Relaxed structures: P21/m HfSe3(001) on F-43m CdTe(110)

3 cells of HfSe3(001) on 2 of CdTe(110), with [1-10] along [001]; the film is strained by +1.2% and −0.9% in the plane and +0.1% along its normal. The learned potential PET-MAD placed the film on the substrate, for up to three pairs of terminations. DFT then relaxed up to 6 Å on each side of the interface, with the rest of the substrate held and the rest of the film rigid, and the same atoms of each slab alone.

The interface (20 Cd, 18 Hf, 54 Se and 20 Te atoms), relaxed in r2SCAN+rVV10:
112
Lattice="0 6.5269 0 -9.2304 0 0 0 0 64" pbc="T T F"
Te -4.618 5.041 7.327
Te -0.002 5.041 7.327
Cd -6.927 3.733 8.133
Cd -2.311 3.733 8.133
Cd -4.616 6.459 9.747
Cd -0.001 6.459 9.747
Te -6.926 1.579 9.875
Te -2.31 1.579 9.875
Cd -6.923 3.264 12.137
Cd -2.308 3.264 12.137
Te -4.615 4.895 12.137
Te 0 4.895 12.137
Cd -4.615 0 14.445
Cd 0 0 14.445
Te -6.923 1.632 14.445
Te -2.308 1.632 14.445
Cd -6.923 3.264 16.753
Cd -2.308 3.264 16.753
Te -4.615 4.895 16.753
Te 0 4.895 16.753
Cd -4.615 0 19.06
Cd 0 0 19.06
Te -6.923 1.632 19.06
Te -2.308 1.632 19.06
Cd -6.923 3.264 21.368
Cd -2.308 3.264 21.368
Te -4.615 4.895 21.368
Te 0 4.895 21.368
Cd -4.615 0 23.676
Cd 0 0 23.676
Te -6.923 1.632 23.676
Te -2.308 1.632 23.676
Te -4.606 4.84 25.937
Te -0.002 4.844 25.937
Cd -6.92 3.205 26.049
Cd -2.302 3.184 26.074
Cd -9.225 0.428 27.728
Cd -4.596 0.424 27.727
Te -6.907 1.755 28.417
Te -2.296 1.762 28.474
Se -5.706 0 31.616
Se -2.655 4.365 31.613
Se -4.412 1.966 31.687
Se -8.826 2.188 31.653
Se -7.49 4.13 31.654
Se -1.309 6.305 31.656
Hf -0.459 4.237 33.248
Hf -3.524 6.414 33.248
Hf -6.617 2.061 33.252
Se -1.991 2.058 34.243
Se -5.067 4.236 34.24
Se -8.145 6.409 34.242
Se -5.073 0.966 35.205
Se -8.146 3.148 35.206
Se -1.993 5.322 35.206
Hf -0.454 0.967 36.202
Hf -3.53 3.143 36.202
Hf -6.607 5.319 36.202
Se -7.505 0.885 37.794
Se -2.626 1.071 37.825
Se -1.351 3.061 37.794
Se -5.703 3.247 37.825
Se -4.428 5.237 37.794
Se -8.78 5.422 37.825
Se -5.158 0.962 41.042
Se -8.235 3.138 41.042
Se -2.081 5.313 41.042
Se -0.259 1.141 41.08
Se -3.335 3.317 41.08
Se -6.412 5.492 41.08
Hf -7.312 1.062 42.672
Hf -1.159 3.238 42.672
Hf -4.236 5.414 42.672
Se -2.698 1.06 43.663
Se -5.774 3.235 43.663
Se -8.851 5.411 43.663
Se -8.85 2.151 44.628
Se -2.697 4.327 44.628
Se -5.773 6.502 44.628
Hf -4.235 2.147 45.623
Hf -7.312 4.322 45.623
Hf -1.158 6.498 45.623
Se -3.33 0.075 47.246
Se -2.056 2.065 47.214
Se -6.407 2.251 47.246
Se -5.132 4.24 47.214
Se -0.253 4.426 47.246
Se -8.209 6.416 47.214
Se -0.963 0.145 50.5
Se -8.939 2.142 50.462
Se -4.04 2.321 50.5
Se -2.785 4.317 50.462
Se -7.117 4.496 50.5
Se -5.862 6.493 50.462
Hf -8.017 0.066 52.093
Hf -1.863 2.242 52.093
Hf -4.94 4.418 52.093
Se -3.405 0.066 53.088
Se -6.482 2.242 53.088
Se -0.328 4.418 53.088
Se -0.325 1.157 54.047
Se -3.402 3.333 54.047
Se -6.478 5.508 54.047
Hf -4.946 1.154 55.052
Hf -8.023 3.33 55.052
Hf -1.869 5.506 55.052
Se -2.739 1.052 56.629
Se -5.815 3.227 56.629
Se -8.892 5.403 56.629
Se -7.136 1.276 56.673
Se -0.982 3.451 56.673
Se -4.059 5.627 56.673

The strained slab of P21/m HfSe3(001) alone (18 Hf and 54 Se atoms), relaxed in r2SCAN+rVV10:
72
Lattice="0 6.5269 0 -9.2304 0 0 0 0 38.4" pbc="T T F"
Se -5.739 0.01 6.689
Se -4.392 1.943 6.709
Se -8.815 2.184 6.688
Se -7.468 4.118 6.709
Se -2.662 4.36 6.689
Se -1.315 6.293 6.709
Hf -6.608 2.058 8.301
Hf -0.454 4.233 8.3
Hf -3.531 6.409 8.3
Se -1.992 2.057 9.297
Se -5.068 4.233 9.296
Se -8.146 6.408 9.296
Se -5.069 0.969 10.259
Se -8.146 3.145 10.259
Se -1.993 5.32 10.259
Hf -0.454 0.967 11.254
Hf -3.53 3.143 11.254
Hf -6.607 5.319 11.254
Se -7.505 0.885 12.845
Se -1.351 3.061 12.845
Se -4.428 5.237 12.845
Se -2.626 1.071 12.877
Se -5.703 3.247 12.877
Se -8.78 5.422 12.877
Se -5.158 0.962 16.093
Se -0.259 1.141 16.131
Se -8.235 3.138 16.093
Se -3.335 3.317 16.131
Se -2.081 5.313 16.093
Se -6.412 5.492 16.131
Hf -7.312 1.062 17.724
Hf -1.159 3.238 17.724
Hf -4.236 5.414 17.724
Se -2.698 1.06 18.715
Se -5.774 3.235 18.715
Se -8.851 5.411 18.715
Se -8.85 2.151 19.68
Se -2.697 4.327 19.68
Se -5.773 6.502 19.68
Hf -4.235 2.147 20.674
Hf -7.312 4.322 20.674
Hf -1.158 6.498 20.674
Se -3.33 0.075 22.297
Se -2.056 2.065 22.265
Se -6.407 2.251 22.297
Se -5.132 4.24 22.265
Se -0.253 4.426 22.297
Se -8.209 6.416 22.265
Se -8.939 2.142 25.513
Se -2.785 4.317 25.513
Se -5.862 6.493 25.513
Se -0.963 0.145 25.551
Se -4.04 2.321 25.551
Se -7.117 4.496 25.551
Hf -8.017 0.066 27.144
Hf -1.863 2.242 27.144
Hf -4.94 4.418 27.144
Se -3.405 0.066 28.139
Se -6.482 2.242 28.139
Se -0.328 4.418 28.139
Se -0.325 1.157 29.099
Se -3.402 3.333 29.099
Se -6.478 5.508 29.099
Hf -4.946 1.154 30.104
Hf -8.023 3.33 30.104
Hf -1.869 5.506 30.104
Se -2.739 1.052 31.681
Se -7.136 1.276 31.724
Se -5.815 3.227 31.681
Se -0.982 3.451 31.724
Se -8.892 5.403 31.681
Se -4.059 5.627 31.724
